Relaxed point defects in ThAsZnN (P4/nmm)

Each is one defect in a periodic cell, named by the atoms that it adds and removes. Nearby atoms may have rearranged, and its site needn't be the most stable one. Unless it was free, the lattice is the bulk crystal's, which may come from another functional.

One N vacancy (As16N15Th16Zn16), relaxed in r2SCAN:
63
Lattice="-8.1424 -8.1424 0 8.1424 -8.1424 0 0 8.1424 9.1345" pbc="T T T"
N 1.066 -13.28 0
N -3.052 -13.23 0
N -1.018 -11.196 0
N 1.016 -9.162 0
N 5.091 -9.162 0
N -7.076 -9.112 0
N -3.102 -9.112 0
N -1.022 -7.125 0.014
N 3.053 -7.125 0
N 7.128 -7.125 0.014
N -3.102 -5.137 0
N 1.016 -5.087 0
N -1.018 -3.053 0
Th -3.057 -11.196 1.163
Th 1.022 -11.196 1.163
Th -7.206 -7.125 1.219
Th -2.972 -7.125 1.219
Th 1.03 -7.125 1.174
Th 5.077 -7.125 1.174
Th -3.057 -3.054 1.163
Th 1.022 -3.053 1.163
As -1.015 -9.155 3.026
As 3.053 -9.166 3.019
As -5.089 -5.113 2.996
As -1.015 -5.094 3.026
As 3.053 -5.083 3.019
As 7.121 -5.094 3.026
As -1.021 -1.013 3.026
As 3.053 -0.994 2.996
Zn -5.089 -3.073 4.546
Zn 3.053 -3.034 4.546
Zn -3.06 -9.152 4.558
Zn 1.026 -9.153 4.576
Zn -0.998 -7.125 4.588
Zn 3.053 -7.125 4.564
Zn -7.118 -5.097 4.558
Zn -3.06 -5.097 4.558
Zn 1.026 -5.096 4.576
Zn 5.081 -5.096 4.576
Zn -1.018 -3.053 4.567
Zn 7.125 -3.053 4.567
Zn -3.062 -1.011 4.576
Zn 1.025 -1.009 4.558
Zn -1.038 1.018 4.588
Zn 3.053 1.018 4.57
As -3.048 -7.125 6.116
As 1.041 -7.125 6.139
As -7.119 -3.056 6.108
As -3.059 -3.056 6.108
As 1.023 -3.05 6.108
As 5.084 -3.05 6.108
As -3.077 1.018 6.139
As 1.012 1.018 6.116
Th 3.053 -5.007 7.915
Th -5.089 -1.1 7.915
Th -1.018 -5.093 7.972
Th -1.018 -1.014 7.972
Th 3.053 -1.006 7.961
Th 7.125 -1.014 7.972
Th -1.018 3.049 7.972
Th 3.053 3.041 7.961
N 3.053 -3.057 9.121
N -5.089 -3.05 9.121
